Relaxed point defects in HfSn3O8 (Cmmm)

Each is one defect in a periodic cell, named by the atoms that it adds and removes. Nearby atoms may have rearranged, and its site needn't be the most stable one. Unless it was free, the lattice is the bulk crystal's, which may come from another functional.

O in place of one Hf atom (Hf7O65Sn24, charge -3, atomic moments summing to 0.9 μB), loosely relaxed in r2SCAN:
96
Lattice="6.7752 -6.752 -6.4165 6.7752 6.752 -6.4165 6.7752 -6.752 6.4165" pbc="T T T"
O 13.558 -1.446 -10.975
Sn 10.166 -3.375 -9.624
Sn 16.935 -3.375 -9.624
O 11.46 0.028 -9.594
O 10.151 -4.667 -8.026
O 16.944 -4.669 -8.028
Sn 13.552 -3.359 -8.027
O 10.178 -2.053 -8.016
O 13.549 -1.314 -8.011
Sn 10.155 0.002 -8.027
O 10.146 2.06 -8.007
Hf 13.552 -0.015 -6.451
O 11.511 -6.734 -6.406
Hf 13.546 -6.717 -6.417
O 15.583 -6.742 -6.406
O 18.187 -6.732 -6.422
Hf 10.14 -3.389 -6.413
O 12.235 -3.365 -6.408
O 14.868 -3.361 -6.408
O 8.098 -3.279 -6.415
Hf 6.777 -0.083 -6.39
O 8.845 -0.02 -6.411
O 11.473 0.002 -6.415
O 8.09 3.299 -6.432
O 13.547 -8.062 -4.832
Sn 10.087 -6.745 -4.839
Sn 17.003 -6.746 -4.838
O 13.552 -5.416 -4.797
O 10.168 -4.666 -4.795
O 16.925 -4.667 -4.792
Sn 6.777 -3.43 -4.807
Sn 13.551 -3.345 -4.808
O 10.186 -2.051 -4.808
O 6.774 -1.336 -4.776
O 13.55 -1.278 -4.785
Sn 10.166 0.002 -4.802
O 6.776 1.294 -4.83
O 10.177 2.056 -4.826
Sn 6.774 3.39 -4.806
O 6.786 -5.363 -4.712
Sn 6.775 -6.72 -3.305
O 12.216 -10.063 -3.243
O 14.886 -10.056 -3.245
O 11.482 -6.757 -3.232
Sn 13.549 -6.781 -3.228
O 15.617 -6.762 -3.23
O 8.865 -6.728 -3.174
Sn 3.39 -3.373 -3.202
Sn 10.161 -3.372 -3.202
O 12.23 -3.418 -3.204
O 14.871 -3.416 -3.204
O 5.438 -3.309 -3.179
O 8.114 -3.301 -3.178
O 4.701 0.007 -3.186
Sn 6.775 0.014 -3.194
O 8.85 0.004 -3.188
O 11.48 0.003 -3.219
O 5.435 3.258 -3.18
O 8.116 3.256 -3.18
O 13.572 -1.433 -1.803
Sn 13.552 -10.158 -1.606
O 10.152 -8.807 -1.598
O 13.548 -8.088 -1.622
Sn 10.173 -6.752 -1.611
O 13.553 -5.514 -1.6
O 6.776 -5.423 -1.59
O 10.176 -4.693 -1.592
Sn 13.551 -3.502 -1.595
Sn 6.775 -3.368 -1.609
O 3.375 -2.068 -1.616
O 10.183 -2.068 -1.613
O 6.772 -1.302 -1.595
Sn 3.341 0.013 -1.57
Sn 10.202 0.013 -1.568
O 6.776 1.331 -1.599
O 13.51 -0.965 -0.479
Hf 10.188 -10.145 0.004
O 12.229 -10.039 0.002
O 8.856 -6.752 0.001
O 11.483 -6.769 0.004
O 12.235 -3.461 -0.017
Hf 10.177 -3.351 0.002
Hf 3.373 -3.347 0.002
O 5.451 -3.346 -0.01
O 8.099 -3.345 -0.01
O 2.131 -0.005 -0.007
O 6.776 -5.393 1.539
O 10.146 -8.805 1.607
Sn 10.165 -6.751 1.613
O 10.15 -4.696 1.592
Sn 6.775 -3.351 1.59
O 3.37 -2.075 1.618
O 10.188 -2.075 1.616
O 8.849 -6.749 3.191
Sn 6.777 -6.607 3.211
O 6.785 -5.345 4.685

O in place of one Hf atom (Hf7O65Sn24, charge +1, atomic moments summing to 2.5 μB), loosely relaxed in r2SCAN:
96
Lattice="6.7752 -6.752 -6.4165 6.7752 6.752 -6.4165 6.7752 -6.752 6.4165" pbc="T T T"
O 13.38 -1.359 -11.149
O 14.865 -3.38 -9.62
Sn 13.553 -0.111 -9.595
O 11.492 0.036 -9.635
O 10.131 -4.713 -8.021
O 16.922 -4.714 -8.028
Sn 13.545 -3.408 -8.021
O 10.167 -2.065 -8.029
O 13.534 -1.356 -7.973
Sn 10.166 0.004 -8.031
O 10.16 2.071 -8.037
O 18.265 -6.615 -6.459
Hf 10.171 -3.376 -6.416
O 12.226 -3.414 -6.427
O 14.863 -3.416 -6.42
Hf 16.919 -3.404 -6.425
O 8.093 -3.324 -6.439
O 8.848 0.021 -6.43
O 11.469 0.012 -6.429
Hf 13.54 0.007 -6.398
O 8.081 3.368 -6.413
Hf 10.14 3.371 -6.421
O 8.718 -6.56 -6.235
O 7.343 -6.365 -5.982
O 7.146 -5.518 -4.852
Sn 6.799 -3.288 -4.855
O 13.514 -8.087 -4.807
Sn 16.94 -6.785 -4.811
O 13.513 -5.465 -4.845
O 10.171 -4.696 -4.801
O 16.934 -4.731 -4.836
Sn 13.539 -3.401 -4.822
O 10.153 -2.059 -4.823
O 6.758 -1.27 -4.846
O 13.529 -1.349 -4.846
Sn 10.157 0.006 -4.825
O 6.783 1.333 -4.788
O 10.154 2.069 -4.814
Sn 6.761 3.379 -4.826
Sn 10.213 -6.746 -4.711
O 5.469 -3.465 -3.274
O 12.208 -10.095 -3.209
O 8.849 -6.821 -3.168
O 11.51 -6.751 -3.155
O 15.62 -6.77 -3.218
Sn 13.566 -6.725 -3.216
O 8.084 -3.389 -3.242
Sn 10.166 -3.372 -3.213
O 12.216 -3.398 -3.23
O 14.872 -3.387 -3.237
Sn 16.929 -3.392 -3.228
Sn 13.52 -0.112 -3.181
O 4.71 -0.004 -3.234
Sn 6.767 -0.005 -3.213
O 8.821 -0.02 -3.226
O 11.458 0.009 -3.22
O 5.443 3.354 -3.202
Sn 10.15 3.379 -3.211
Sn 3.376 0 -1.679
Sn 13.526 -10.026 -1.61
O 10.187 -8.827 -1.589
O 13.545 -8.01 -1.594
Sn 10.16 -6.764 -1.576
O 6.786 -5.476 -1.646
O 13.57 -5.387 -1.635
O 10.126 -4.704 -1.623
Sn 6.766 -3.417 -1.626
Sn 13.533 -3.304 -1.61
O 10.152 -2.071 -1.596
O 3.361 -2.044 -1.61
O 6.728 -1.35 -1.625
O 13.524 -1.314 -1.618
Sn 10.132 -0.023 -1.64
O 6.747 1.281 -1.594
O 12.25 -10.204 -0.003
O 8.84 -6.764 0.008
O 11.481 -6.728 0.004
Hf 13.556 -6.646 -0.014
O 12.215 -3.452 -0.005
O 5.446 -3.406 -0.021
O 8.068 -3.406 -0.006
Hf 10.156 -3.418 -0.006
Hf 6.752 -0.052 -0.009
O 4.577 -0.017 -0.012
O 8.822 -0.036 -0.007
O 10.191 -8.834 1.588
Sn 10.159 -6.766 1.591
O 6.757 -5.477 1.636
O 10.135 -4.703 1.616
Sn 6.747 -3.418 1.6
O 10.167 -2.072 1.586
O 3.366 -2.042 1.594
O 8.835 -6.795 3.179
O 8.083 -3.374 3.207
Sn 10.158 -3.382 3.206
O 7.044 -5.307 4.59

O in place of one Sn atom (Hf8O65Sn23, charge -2), loosely relaxed in r2SCAN:
96
Lattice="6.7752 -6.752 -6.4165 6.7752 6.752 -6.4165 6.7752 -6.752 6.4165" pbc="T T T"
O 11.544 -0.118 -9.491
O 12.959 -0.617 -9.334
Sn 13.507 -3.432 -8.063
O 13.148 -1.3 -8.068
O 10.189 -4.691 -8.026
O 16.924 -4.693 -8.022
O 10.16 -2.067 -8.022
O 10.224 2.037 -8.028
Sn 10.14 -0.014 -7.943
O 14.846 -3.278 -6.482
O 8.132 3.238 -6.47
O 11.49 -6.757 -6.395
Hf 13.548 -6.768 -6.399
O 15.632 -6.755 -6.407
O 8.889 -6.711 -6.439
Hf 10.145 -3.382 -6.411
O 12.237 -3.376 -6.431
O 8.105 -3.303 -6.445
O 8.828 -0.002 -6.378
O 11.455 0.007 -6.368
Hf 6.809 -6.724 -6.28
O 6.814 5.264 -5.128
O 6.727 -5.325 -4.96
Sn 6.79 3.347 -4.856
O 13.609 -8.044 -4.786
Sn 10.122 -6.755 -4.779
Sn 16.992 -6.773 -4.833
O 13.615 -5.396 -4.844
O 10.181 -4.674 -4.819
O 16.986 -4.714 -4.811
Sn 6.772 -3.385 -4.814
Sn 13.559 -3.326 -4.83
O 10.18 -2.056 -4.811
O 6.762 -1.314 -4.831
O 13.544 -1.287 -4.803
Sn 10.16 0 -4.781
O 6.782 1.294 -4.811
O 10.166 2.058 -4.795
Sn 10.156 -10.111 -3.211
O 12.231 -10.104 -3.218
O 14.884 -10.116 -3.215
O 8.91 -6.787 -3.208
O 11.56 -6.731 -3.223
Sn 13.592 -6.714 -3.219
O 15.704 -6.733 -3.21
Sn 3.41 -3.388 -3.204
Sn 10.16 -3.383 -3.211
O 12.238 -3.392 -3.223
O 14.896 -3.388 -3.232
O 5.454 -3.296 -3.196
O 8.108 -3.29 -3.211
O 4.708 -0.007 -3.222
Sn 6.771 -0.021 -3.222
O 8.834 -0.004 -3.193
O 11.475 0.014 -3.196
O 5.44 3.294 -3.245
O 8.082 3.365 -3.197
Sn 10.136 -6.749 -1.66
Sn 13.551 -10.134 -1.609
O 10.192 -8.828 -1.608
O 13.605 -8.055 -1.627
O 13.606 -5.432 -1.623
O 10.139 -4.678 -1.604
Sn 6.795 -3.339 -1.599
Sn 13.568 -3.347 -1.615
O 3.376 -2.067 -1.605
O 10.192 -2.055 -1.611
O 6.78 -1.292 -1.607
O 13.564 -1.31 -1.628
Sn 3.399 -0.004 -1.6
Sn 10.171 0 -1.597
O 6.773 1.291 -1.604
O 6.785 -5.271 -1.337
Hf 6.775 -6.638 -0.05
O 12.228 -3.516 -0.053
Hf 10.179 -10.118 -0.014
O 12.218 -10.018 -0.038
O 8.837 -6.828 -0.02
Hf 13.52 -6.755 -0.023
O 11.458 -6.743 -0.026
Hf 3.402 -3.379 0.002
Hf 10.181 -3.381 -0.014
O 5.459 -3.249 0.031
O 8.123 -3.248 0.035
O 11.472 -0.001 -0.014
O 10.151 -8.827 1.605
Sn 10.144 -6.765 1.586
O 6.779 -5.418 1.621
O 10.131 -4.704 1.588
Sn 6.785 -3.361 1.599
O 3.38 -2.08 1.592
O 10.226 -2.064 1.614
Sn 6.78 -6.75 3.228
O 8.861 -6.745 3.203
Sn 10.163 -3.39 3.202
O 6.776 -5.425 4.792

O in place of one Sn atom (Hf8O65Sn23, charge -4), loosely relaxed in r2SCAN:
96
Lattice="6.7752 -6.752 -6.4165 6.7752 6.752 -6.4165 6.7752 -6.752 6.4165" pbc="T T T"
Hf 13.542 0.002 -12.645
O 14.431 -1.421 -11.478
O 12.938 -1.356 -11.124
Sn 10.178 -3.345 -9.619
O 11.382 0.075 -9.607
O 10.181 -4.667 -8.038
O 16.929 -4.667 -8.024
Sn 13.537 -3.386 -8.006
O 10.176 -2.06 -8.006
Sn 10.195 0.017 -8.041
O 10.159 2.101 -8.015
O 13.534 -1.45 -7.835
O 8.886 -6.568 -6.47
O 11.471 -6.746 -6.381
Hf 13.535 -6.745 -6.375
O 15.614 -6.738 -6.386
O 18.213 -6.699 -6.433
O 12.212 -3.47 -6.378
O 14.876 -3.459 -6.384
Hf 10.155 -3.385 -6.412
O 8.105 -3.275 -6.437
O 8.846 0.014 -6.426
O 11.455 0.03 -6.396
O 8.099 3.184 -6.439
Hf 10.164 3.373 -6.408
O 6.779 -5.294 -5.003
O 13.549 -8.082 -4.808
Sn 10.061 -6.728 -4.775
Sn 16.974 -6.715 -4.77
O 13.545 -5.418 -4.802
O 10.17 -4.649 -4.791
O 16.929 -4.642 -4.811
Sn 6.773 -3.362 -4.807
Sn 13.544 -3.342 -4.81
O 10.175 -2.043 -4.81
O 6.776 -1.299 -4.811
O 13.548 -1.302 -4.79
Sn 10.172 0.008 -4.815
O 6.764 1.292 -4.809
O 10.174 2.069 -4.792
Sn 6.776 3.359 -4.807
Sn 10.145 -10.091 -3.207
O 12.219 -10.114 -3.197
O 14.876 -10.12 -3.195
O 11.52 -6.755 -3.213
Sn 13.533 -6.758 -3.205
O 8.91 -6.667 -3.169
O 15.548 -6.744 -3.198
Sn 3.397 -3.362 -3.2
Sn 10.154 -3.361 -3.197
O 12.226 -3.362 -3.195
O 14.877 -3.378 -3.204
O 5.444 -3.268 -3.199
O 8.104 -3.271 -3.199
O 4.71 -0.001 -3.206
Sn 6.774 0 -3.199
O 8.837 0.01 -3.205
O 11.463 0.009 -3.195
O 5.448 3.232 -3.199
O 8.09 3.285 -3.204
Sn 13.544 -10.157 -1.587
O 10.145 -8.805 -1.602
O 13.543 -8.081 -1.595
Sn 10.126 -6.72 -1.625
O 13.518 -5.431 -1.603
O 10.191 -4.639 -1.577
Sn 6.776 -3.362 -1.592
Sn 13.558 -3.362 -1.597
O 3.349 -2.037 -1.583
O 10.169 -2.029 -1.598
O 6.77 -1.297 -1.589
O 13.566 -1.314 -1.586
Sn 3.397 0.025 -1.592
Sn 10.153 0.029 -1.585
O 6.778 1.299 -1.589
O 6.782 -5.293 -1.414
Hf 6.773 -6.748 -0.173
Hf 10.154 -10.102 0.003
O 12.21 -10.026 -0.015
Hf 13.551 -6.752 -0.021
O 8.866 -6.738 0.02
O 11.475 -6.742 -0.008
O 12.238 -3.41 -0.005
O 5.44 -3.288 0.033
O 8.111 -3.269 0.038
Hf 10.161 -3.34 0.012
O 10.145 -8.787 1.615
Sn 10.151 -6.732 1.599
O 6.775 -5.439 1.63
O 10.156 -4.674 1.605
Sn 6.773 -3.402 1.61
O 3.399 -2.057 1.593
O 10.171 -2.048 1.619
Sn 6.775 -6.75 3.224
O 8.86 -6.731 3.215
O 6.752 -5.45 4.829

O in place of one Sn atom (Hf8O65Sn23, charge -6), loosely relaxed in r2SCAN:
96
Lattice="6.7752 -6.752 -6.4165 6.7752 6.752 -6.4165 6.7752 -6.752 6.4165" pbc="T T T"
O 13.53 -1.437 -11.464
O 11.401 0.037 -9.691
O 10.044 -4.667 -8.095
O 16.963 -4.661 -8.061
O 10.233 -2.061 -8.053
Sn 10.218 0.018 -8.114
O 10.164 2.107 -8.069
Sn 13.548 -3.403 -8.043
O 13.697 -1.441 -7.992
O 12.306 -4.575 -6.841
Hf 13.527 -0.092 -6.621
Hf 13.418 -6.395 -6.5
Hf 10.504 -3.4 -6.45
O 8.198 -3.282 -6.476
O 8.859 0.043 -6.498
O 11.449 0.162 -6.462
O 8.107 3.295 -6.476
O 8.854 -6.708 -6.445
O 15.591 -6.665 -6.413
O 14.882 -3.445 -6.401
Hf 6.757 -6.724 -6.264
O 12.177 -2.372 -6.07
O 6.76 -5.285 -5.006
O 13.532 -7.965 -4.913
Sn 6.861 -3.35 -4.875
O 6.783 -1.293 -4.898
Sn 10.197 -0.022 -4.876
O 6.796 1.311 -4.863
Sn 10.101 -6.741 -4.798
Sn 16.947 -6.721 -4.823
O 10.261 -4.657 -4.826
O 16.949 -4.633 -4.844
Sn 13.538 -3.217 -4.836
O 9.996 -2.057 -4.826
O 10.168 2.066 -4.827
Sn 6.784 3.382 -4.84
O 13.569 -5.322 -4.74
O 13.86 -1.172 -4.739
O 14.882 -10.02 -3.259
Sn 13.544 -6.74 -3.269
O 5.467 -3.254 -3.256
Sn 6.819 -0.06 -3.273
O 8.889 -0.068 -3.298
O 5.449 3.281 -3.254
O 8.121 3.358 -3.268
Sn 10.159 -10.089 -3.238
Sn 16.946 -10.091 -3.236
O 12.233 -10.042 -3.214
O 11.522 -6.76 -3.224
O 8.896 -6.692 -3.246
O 15.561 -6.748 -3.232
O 8.096 -3.286 -3.204
Sn 10.144 -3.333 -3.244
O 12.219 -3.271 -3.207
O 14.892 -3.339 -3.227
O 4.738 0.036 -3.236
O 11.482 0.002 -3.239
O 7.199 1.28 -1.842
Sn 10.092 -6.716 -1.677
O 13.539 -5.383 -1.658
Sn 13.628 -10.105 -1.606
O 10.149 -8.797 -1.619
O 13.56 -8.037 -1.635
O 10.17 -4.635 -1.643
Sn 6.757 -3.35 -1.613
Sn 13.56 -3.294 -1.634
O 3.356 -2.034 -1.639
O 10.16 -2.02 -1.618
O 6.741 -1.255 -1.601
O 13.575 -1.251 -1.638
Sn 3.384 0.035 -1.614
Sn 10.113 0.036 -1.631
O 6.784 -5.299 -1.37
O 12.241 -10.009 -0.06
O 11.475 -6.711 -0.054
Hf 13.558 -6.688 -0.086
O 12.221 -3.451 -0.06
O 11.432 0.04 -0.058
Hf 10.184 -10.102 -0.031
O 8.877 -6.698 -0.025
Hf 3.392 -3.379 -0.027
O 5.423 -3.261 -0.003
Hf 10.155 -3.349 -0.033
O 8.11 -3.246 -0.003
O 4.648 -0.169 0.008
O 10.174 -8.769 1.569
Sn 10.151 -6.715 1.569
O 6.766 -5.344 1.605
O 10.157 -4.662 1.572
Sn 6.762 -3.297 1.565
O 3.353 -2.069 1.569
O 10.18 -2.052 1.561
Sn 10.188 -10.096 3.175
O 8.897 -6.674 3.203
Sn 6.8 -6.644 3.195
O 6.774 -5.384 4.791

O in place of one Sn atom (Hf8O65Sn23, charge -1, atomic moments summing to 0.9 μB), loosely relaxed in r2SCAN:
96
Lattice="6.7752 -6.752 -6.4165 6.7752 6.752 -6.4165 6.7752 -6.752 6.4165" pbc="T T T"
O 13.523 -1.461 -11.4
O 11.599 -0.106 -9.518
O 12.993 -0.523 -9.387
O 13.181 -1.248 -8.174
Sn 13.524 -3.461 -8.059
O 10.183 -4.693 -8.016
O 16.924 -4.696 -8.019
O 10.171 -2.058 -8.036
O 10.218 2.03 -8.023
Sn 10.126 -0.015 -7.934
O 12.248 -3.333 -6.454
O 14.85 -3.266 -6.489
O 11.476 -6.763 -6.394
Hf 10.151 -3.371 -6.411
O 8.108 -3.302 -6.441
O 8.823 -0.009 -6.372
O 11.461 -0.017 -6.381
O 8.117 3.319 -6.443
Hf 6.798 -6.716 -6.293
O 6.738 -5.333 -4.98
Sn 16.936 -6.765 -4.873
O 13.617 -5.399 -4.851
O 13.615 -8.043 -4.777
Sn 10.123 -6.753 -4.774
O 10.191 -4.674 -4.832
O 16.977 -4.716 -4.819
Sn 6.779 -3.38 -4.812
Sn 13.562 -3.327 -4.834
O 10.183 -2.057 -4.806
O 6.758 -1.321 -4.825
O 13.546 -1.289 -4.794
Sn 10.163 -0.004 -4.784
O 6.777 1.278 -4.813
O 10.162 2.054 -4.805
Sn 6.786 3.31 -4.843
Sn 10.164 -10.122 -3.21
O 12.237 -10.118 -3.214
O 8.901 -6.765 -3.209
O 11.557 -6.723 -3.219
Sn 13.587 -6.706 -3.217
O 15.72 -6.731 -3.212
Sn 3.41 -3.391 -3.207
Sn 10.163 -3.391 -3.212
O 12.241 -3.398 -3.225
O 14.895 -3.388 -3.23
O 5.457 -3.331 -3.201
O 8.109 -3.309 -3.211
O 4.703 -0.006 -3.218
Sn 6.768 -0.035 -3.219
O 8.832 -0.006 -3.199
O 11.48 0.019 -3.2
O 5.446 3.308 -3.232
O 8.082 3.361 -3.2
Sn 10.132 -6.747 -1.659
Sn 13.554 -10.137 -1.606
O 10.195 -8.827 -1.617
O 13.609 -8.057 -1.635
O 13.618 -5.429 -1.608
O 10.154 -4.675 -1.594
Sn 6.796 -3.353 -1.599
Sn 13.567 -3.352 -1.619
O 3.381 -2.073 -1.61
O 10.193 -2.056 -1.616
O 6.768 -1.308 -1.609
O 13.555 -1.313 -1.605
Sn 3.388 -0.008 -1.597
Sn 10.17 -0.002 -1.61
O 6.767 1.275 -1.603
O 6.778 -5.289 -1.347
Hf 10.185 -10.106 -0.018
O 12.226 -10.028 -0.031
O 8.834 -6.832 -0.019
Hf 13.513 -6.779 -0.024
O 11.456 -6.748 -0.026
Hf 6.777 -6.632 -0.028
O 12.239 -3.469 -0.034
Hf 3.412 -3.367 0.006
Hf 10.178 -3.37 -0.013
O 5.462 -3.254 0.035
O 8.122 -3.256 0.036
O 2.094 -0.004 -0.011
Hf 6.752 -0.035 0.016
O 8.837 -0.012 -0.021
O 11.468 -0.014 -0.012
O 10.155 -8.828 1.607
Sn 10.144 -6.765 1.588
O 6.78 -5.421 1.621
O 10.142 -4.7 1.587
Sn 6.787 -3.36 1.605
O 3.385 -2.081 1.603
O 10.226 -2.052 1.626
Sn 6.78 -6.756 3.236
O 8.855 -6.743 3.206
O 8.109 -3.376 3.206
Sn 10.16 -3.399 3.205
O 6.776 -5.433 4.808

O in place of one Sn atom (Hf8O65Sn23, charge -3, atomic moments summing to 0.9 μB), loosely relaxed in r2SCAN:
96
Lattice="6.7752 -6.752 -6.4165 6.7752 6.752 -6.4165 6.7752 -6.752 6.4165" pbc="T T T"
O 14.202 -1.366 -11.207
O 12.796 -1.28 -11.157
Sn 10.176 -3.358 -9.625
O 11.406 0.086 -9.642
Sn 10.214 0.018 -8.054
O 10.167 -4.674 -8.023
O 16.937 -4.672 -8.022
Sn 13.551 -3.391 -7.992
O 10.194 -2.057 -8.031
O 10.148 2.096 -7.997
O 13.545 -1.448 -7.869
Hf 13.552 -0.009 -6.601
O 18.212 -6.688 -6.45
Hf 13.543 -6.755 -6.375
O 8.874 -6.698 -6.445
O 11.472 -6.747 -6.393
O 15.616 -6.746 -6.399
O 12.221 -3.461 -6.376
O 14.882 -3.456 -6.377
O 8.106 -3.26 -6.439
Hf 10.168 -3.349 -6.416
O 8.851 -0.008 -6.436
O 11.455 0.009 -6.406
O 8.088 3.344 -6.391
Hf 6.766 -6.676 -6.29
O 6.783 -5.288 -5.026
O 13.552 -8.072 -4.794
Sn 10.124 -6.717 -4.778
Sn 16.953 -6.713 -4.784
O 13.552 -5.415 -4.807
O 10.167 -4.647 -4.818
O 16.93 -4.646 -4.819
Sn 6.778 -3.354 -4.801
Sn 13.552 -3.341 -4.798
O 10.178 -2.043 -4.799
O 6.775 -1.311 -4.799
O 13.55 -1.309 -4.794
Sn 10.172 0.01 -4.821
O 6.776 1.238 -4.818
O 10.161 2.07 -4.811
Sn 6.791 3.243 -4.779
Sn 10.157 -10.108 -3.206
O 12.223 -10.121 -3.199
O 14.883 -10.124 -3.196
O 8.91 -6.681 -3.215
O 11.534 -6.728 -3.202
Sn 13.548 -6.725 -3.201
O 15.565 -6.725 -3.197
Sn 3.397 -3.374 -3.201
Sn 10.157 -3.374 -3.199
O 12.226 -3.379 -3.188
O 14.877 -3.379 -3.188
O 5.446 -3.29 -3.201
O 8.108 -3.287 -3.199
O 4.712 0.005 -3.206
Sn 6.773 -0.024 -3.186
O 8.835 0.004 -3.209
O 11.468 0.021 -3.206
O 8.1 3.246 -3.196
O 5.464 3.257 -3.21
Sn 13.551 -10.143 -1.598
O 10.142 -8.809 -1.612
O 13.551 -8.076 -1.625
Sn 10.111 -6.73 -1.64
O 13.545 -5.411 -1.565
O 10.191 -4.65 -1.574
Sn 6.777 -3.373 -1.594
Sn 13.552 -3.343 -1.587
O 3.371 -2.042 -1.6
O 10.182 -2.039 -1.6
O 6.773 -1.312 -1.582
O 13.55 -1.301 -1.592
Sn 3.385 0.019 -1.6
Sn 10.157 0.022 -1.605
O 6.772 1.294 -1.59
O 6.776 -5.304 -1.414
Hf 10.161 -10.097 -0.001
O 12.223 -10.015 -0.02
O 11.475 -6.759 -0.019
Hf 13.55 -6.805 -0.034
O 8.872 -6.746 0.012
O 12.254 -3.369 0.045
Hf 3.408 -3.35 0.009
O 5.446 -3.271 0.04
O 8.111 -3.27 0.038
Hf 10.151 -3.342 0.011
O 10.151 -8.795 1.619
Sn 10.155 -6.741 1.596
O 6.777 -5.435 1.621
O 10.171 -4.68 1.603
Sn 6.78 -3.399 1.615
O 3.368 -2.053 1.612
O 10.161 -2.046 1.616
Sn 6.774 -6.75 3.203
O 8.857 -6.731 3.211
O 6.772 -5.439 4.823

O in place of one Sn atom (Hf8O65Sn23, charge -5, atomic moments summing to 0.9 μB), loosely relaxed in r2SCAN:
96
Lattice="6.7752 -6.752 -6.4165 6.7752 6.752 -6.4165 6.7752 -6.752 6.4165" pbc="T T T"
O 13.544 -1.436 -11.465
O 11.419 0.02 -9.688
O 9.966 -4.689 -8.127
O 16.959 -4.661 -8.069
Sn 13.576 -3.378 -8.087
Sn 10.25 0.006 -8.098
O 10.213 2.096 -8.06
O 10.238 -2.076 -8.048
O 13.591 -1.443 -7.865
O 12.21 -4.433 -6.92
Hf 13.466 -6.436 -6.481
Hf 10.309 -3.436 -6.463
O 8.166 -3.279 -6.482
O 8.875 0.058 -6.504
O 8.12 3.293 -6.472
O 15.599 -6.662 -6.415
O 14.863 -3.473 -6.408
O 11.483 0.045 -6.432
Hf 6.762 -6.718 -6.265
O 12.106 -2.662 -5.938
O 6.78 -5.279 -5.003
O 13.547 -7.953 -4.923
Sn 6.845 -3.346 -4.864
O 6.791 -1.287 -4.901
Sn 10.184 -0.008 -4.87
O 6.803 1.314 -4.859
Sn 10.099 -6.745 -4.805
Sn 16.961 -6.726 -4.821
O 13.556 -5.316 -4.761
O 10.206 -4.665 -4.817
O 16.947 -4.636 -4.834
Sn 13.629 -3.231 -4.766
O 9.977 -2.038 -4.837
O 13.757 -1.184 -4.779
O 10.189 2.069 -4.834
Sn 6.784 3.383 -4.85
O 14.876 -10.007 -3.265
Sn 13.558 -6.735 -3.263
O 5.478 -3.22 -3.257
Sn 6.815 -0.053 -3.277
O 8.881 -0.029 -3.278
O 5.452 3.298 -3.268
O 8.129 3.37 -3.271
Sn 10.17 -10.085 -3.242
O 12.238 -10.04 -3.229
O 11.534 -6.754 -3.24
O 8.909 -6.736 -3.232
O 15.578 -6.741 -3.229
Sn 3.444 -3.35 -3.236
O 8.108 -3.257 -3.212
Sn 10.164 -3.318 -3.249
O 12.242 -3.279 -3.188
O 14.926 -3.337 -3.185
O 4.734 0.032 -3.237
O 11.48 0.003 -3.24
O 7.101 1.29 -1.818
Sn 10.126 -6.717 -1.676
O 13.549 -5.381 -1.661
O 10.176 -4.635 -1.657
Sn 13.602 -10.105 -1.62
O 10.15 -8.801 -1.617
O 13.563 -8.038 -1.635
Sn 6.777 -3.308 -1.619
Sn 13.558 -3.291 -1.607
O 3.376 -2.038 -1.635
O 10.174 -2.017 -1.617
O 6.76 -1.239 -1.592
O 13.577 -1.249 -1.634
Sn 3.368 0.021 -1.628
Sn 10.132 0.035 -1.627
O 6.772 -5.253 -1.431
Hf 6.799 -6.72 -0.199
O 12.234 -10.018 -0.059
O 11.491 -6.712 -0.057
Hf 13.576 -6.683 -0.086
O 12.222 -3.456 -0.051
O 11.443 0.051 -0.054
Hf 10.184 -10.113 -0.034
O 8.893 -6.683 -0.029
Hf 3.403 -3.376 -0.031
Hf 10.159 -3.361 -0.04
O 5.438 -3.247 -0.005
O 8.119 -3.249 -0.006
O 4.668 -0.081 -0.014
O 2.081 0.036 -0.034
O 10.155 -8.779 1.561
Sn 10.172 -6.722 1.562
O 6.776 -5.345 1.59
O 10.157 -4.668 1.571
Sn 6.773 -3.287 1.555
O 3.377 -2.064 1.564
O 10.179 -2.052 1.553
Sn 6.793 -6.657 3.189
O 8.883 -6.726 3.175
Sn 10.173 -3.339 3.166
O 6.776 -5.386 4.78
